Relaxed structures: SrO3

Hydrostatic pressure was applied to SrO3. The atoms and the lattice relaxed at each pressure.

SrO3 (Aea2), relaxed in optPBE-vdW (VASP):
{"group": "Aea2", "cell": {"a": 6.041, "b": 6.507, "c": 6.016}, "sites": [["O", "4a", 0, 0, 0.4726], ["O", "8b", 0.1265, 0.1428, 0.6185], ["Sr", "4a", 0, 0, 0.999]]}

SrO3 (Aea2), at 5 GPa, relaxed in r2SCAN (our DFT code):
{"group": "Aea2", "cell": {"a": 5.591, "b": 6.57, "c": 5.789}, "sites": [["O", "4a", 0, 0, 0.4702], ["O", "8b", 0.1129, 0.1489, 0.6178], ["Sr", "4a", 0, 0, 0.0029]]}

SrO3 (Aea2), at 5 GPa, relaxed in PBEsol (our DFT code):
{"group": "Aea2", "cell": {"a": 5.568, "b": 6.517, "c": 5.759}, "sites": [["O", "4a", 0, 0, 0.4702], ["O", "8b", 0.1142, 0.1491, 0.618], ["Sr", "4a", 0, 0, 0.0024]]}

SrO3 (Aea2), at 5 GPa, relaxed in optPBE-vdW (VASP):
{"group": "Aea2", "cell": {"a": 5.721, "b": 6.568, "c": 5.845}, "sites": [["O", "4a", 0, 0, 0.4692], ["O", "8b", 0.1191, 0.1497, 0.6192], ["Sr", "4a", 0, 0, 0.0009]]}

SrO3 (Aea2), at 10 GPa, relaxed in r2SCAN (our DFT code):
{"group": "Aea2", "cell": {"a": 5.408, "b": 6.574, "c": 5.673}, "sites": [["O", "4a", 0, 0, 0.468], ["O", "8b", 0.1077, 0.1526, 0.6182], ["Sr", "4a", 0, 0, 0.0043]]}

SrO3 (Aea2), at 10 GPa, relaxed in PBEsol (our DFT code):
{"group": "Aea2", "cell": {"a": 5.379, "b": 6.524, "c": 5.641}, "sites": [["O", "4a", 0, 0, 0.468], ["O", "8b", 0.109, 0.1529, 0.6184], ["Sr", "4a", 0, 0, 0.0038]]}

SrO3 (Aea2), at 10 GPa, relaxed in optPBE-vdW (VASP):
{"group": "Aea2", "cell": {"a": 5.507, "b": 6.588, "c": 5.724}, "sites": [["O", "4a", 0, 0, 0.467], ["O", "8b", 0.1133, 0.1539, 0.6197], ["Sr", "4a", 0, 0, 0.0022]]}

SrO3 (Aea2), at 15 GPa, relaxed in r2SCAN (our DFT code):
{"group": "Aea2", "cell": {"a": 5.277, "b": 6.561, "c": 5.581}, "sites": [["O", "4a", 0, 0, 0.4664], ["O", "8b", 0.104, 0.1551, 0.6185], ["Sr", "4a", 0, 0, 0.0052]]}

SrO3 (Aea2), at 15 GPa, relaxed in PBEsol (our DFT code):
{"group": "Aea2", "cell": {"a": 5.243, "b": 6.515, "c": 5.548}, "sites": [["O", "4a", 0, 0, 0.4664], ["O", "8b", 0.1052, 0.1556, 0.6188], ["Sr", "4a", 0, 0, 0.0047]]}

SrO3 (Aea2), at 15 GPa, relaxed in optPBE-vdW (VASP):
{"group": "Aea2", "cell": {"a": 5.361, "b": 6.582, "c": 5.627}, "sites": [["O", "4a", 0, 0, 0.4653], ["O", "8b", 0.1094, 0.1567, 0.6201], ["Sr", "4a", 0, 0, 0.003]]}

SrO3 (Aea2), at 15 GPa, relaxed in r2SCAN+D4 (our DFT code):
{"group": "Aea2", "cell": {"a": 5.261, "b": 6.555, "c": 5.568}, "sites": [["O", "4a", 0, 0, 0.4663], ["O", "8b", 0.1038, 0.1554, 0.6186], ["Sr", "4a", 0, 0, 0.0052]]}
